Relaxed crystal structures

Ba2FeRuO6 (C2/m), relaxed in PBE+U:
{"group": "C2/m", "cell": {"a": 10.053, "b": 5.773, "c": 10.194, "beta": 109.48}, "sites": [["Ba", "4i", 0.1278, 0, 0.3792], ["Ba", "4i", 0.285, 0, 0.8614], ["Fe", "2a", 0, 0, 0], ["Fe", "2d", 0, 0.5, 0.5], ["Ru", "4i", 0.4134, 0, 0.2287], ["O", "4i", 0.2148, 0, 0.115], ["O", "4i", 0.3892, 0, 0.6333], ["O", "8j", 0.0364, 0.2502, 0.8758], ["O", "8j", 0.121, 0.2704, 0.6398]]}

Sr2FeRuO6 (P-1), relaxed in r2SCAN:
{"group": "P-1", "cell": {"a": 5.525, "b": 5.542, "c": 9.672, "alpha": 90.5, "beta": 104.66, "gamma": 119.39}, "sites": [["Sr", "2i", 0.2539, 0.1268, 0.3975], ["Sr", "2i", 0.4079, 0.7013, 0.1419], ["Fe", "1a", 0, 0, 0], ["Fe", "1g", 0, 0.5, 0.5], ["Ru", "2i", 0.2127, 0.611, 0.77], ["O", "2i", 0.15, 0.3402, 0.8994], ["O", "2i", 0.1751, 0.8449, 0.8998], ["O", "2i", 0.1967, 0.5863, 0.3526], ["O", "2i", 0.2366, 0.3799, 0.6177], ["O", "2i", 0.2494, 0.8589, 0.6163], ["O", "2i", 0.368, 0.1952, 0.1585]]}

Ba3Fe2RuO9 (R3m), relaxed in r2SCAN:
{"group": "R3m", "cell": {"a": 5.753, "c": 21.113}, "sites": [["Ba", "3a", 0, 0, 0], ["Ba", "3a", 0, 0, 0.2173], ["Ba", "3a", 0, 0, 0.7881], ["Fe", "3a", 0, 0, 0.6234], ["Fe", "3a", 0, 0, 0.5029], ["Ru", "3a", 0, 0, 0.3859], ["O", "9b", 0.4972, 0.5028, 0.0019], ["O", "9b", 0.1806, 0.8194, 0.112], ["O", "9b", 0.4812, 0.5188, 0.2209]]}

Na5Fe3Ru2O10 (C2/m), relaxed in r2SCAN:
{"group": "C2/m", "cell": {"a": 26.3, "b": 3.007, "c": 5.635, "beta": 108.27}, "sites": [["Na", "2d", 0, 0.5, 0.5], ["Na", "4i", 0.1001, 0, 0.499], ["Na", "4i", 0.2994, 0, 0.4982], ["Fe", "2a", 0, 0, 0], ["Fe", "4i", 0.2003, 0, -0.0036], ["Ru", "4i", 0.3997, 0, -0.0001], ["O", "4i", 0.0529, 0, 0.7904], ["O", "4i", 0.2536, 0, 0.7958], ["O", "4i", 0.4535, 0, 0.7937], ["O", "4i", 0.6532, 0, 0.792], ["O", "4i", 0.8527, 0, 0.7912]]}

Ba2FeRuO6 (R3m), relaxed in r2SCAN:
{"group": "R3m", "cell": {"a": 5.733, "c": 28.057}, "sites": [["Ba", "3a", 0, 0, 0.129], ["Ba", "3a", 0, 0, 0.2845], ["Ba", "3a", 0, 0, 0.7121], ["Ba", "3a", 0, 0, 0.8704], ["Fe", "3a", 0, 0, 0.5909], ["Fe", "3a", 0, 0, 0.5002], ["Ru", "3a", 0, 0, 0.4111], ["Ru", "3a", 0, 0, -0.0015], ["O", "9b", 0.1656, 0.8344, 0.0393], ["O", "9b", 0.4849, 0.5151, 0.1235], ["O", "9b", 0.1849, 0.8151, 0.2055], ["O", "9b", 0.5033, 0.4967, 0.2923]]}
